Relaxed crystal structures

La3GeN (Pm-3m), relaxed in r2SCAN+rVV10:
{"group": "Pm-3m", "cell": {"a": 5.008}, "sites": [["La", "3c", 0, 0.5, 0.5], ["Ge", "1a", 0, 0, 0], ["N", "1b", 0.5, 0.5, 0.5]]}

Ho3InN (Pm-3m), relaxed in r2SCAN+rVV10:
{"group": "Pm-3m", "cell": {"a": 4.748}, "sites": [["Ho", "3c", 0, 0.5, 0.5], ["In", "1a", 0, 0, 0], ["N", "1b", 0.5, 0.5, 0.5]]}

La3AlN (Pm-3m), relaxed in r2SCAN+rVV10:
{"group": "Pm-3m", "cell": {"a": 5.08}, "sites": [["La", "3c", 0, 0.5, 0.5], ["Al", "1a", 0, 0, 0], ["N", "1b", 0.5, 0.5, 0.5]]}

Pr3SnN (Pm-3m), relaxed in r2SCAN+rVV10:
{"group": "Pm-3m", "cell": {"a": 5.037}, "sites": [["Pr", "3c", 0, 0.5, 0.5], ["Sn", "1a", 0, 0, 0], ["N", "1b", 0.5, 0.5, 0.5]]}

Cr3RhN (Pm-3m), relaxed in r2SCAN+rVV10:
{"group": "Pm-3m", "cell": {"a": 3.915}, "sites": [["Cr", "3c", 0, 0.5, 0.5], ["Rh", "1a", 0, 0, 0], ["N", "1b", 0.5, 0.5, 0.5]]}

Pr3GeN (Pm-3m), relaxed in r2SCAN+rVV10:
{"group": "Pm-3m", "cell": {"a": 4.962}, "sites": [["Pr", "3c", 0, 0.5, 0.5], ["Ge", "1a", 0, 0, 0], ["N", "1b", 0.5, 0.5, 0.5]]}

Ho3SnN (Pm-3m), relaxed in r2SCAN+rVV10:
{"group": "Pm-3m", "cell": {"a": 4.731}, "sites": [["Ho", "3c", 0, 0.5, 0.5], ["Sn", "1a", 0, 0, 0], ["N", "1b", 0.5, 0.5, 0.5]]}

Ho3SnN (Pm-3m), relaxed in PBEsol:
{"group": "Pm-3m", "cell": {"a": 4.702}, "sites": [["Ho", "3c", 0, 0.5, 0.5], ["Sn", "1a", 0, 0, 0], ["N", "1b", 0.5, 0.5, 0.5]]}
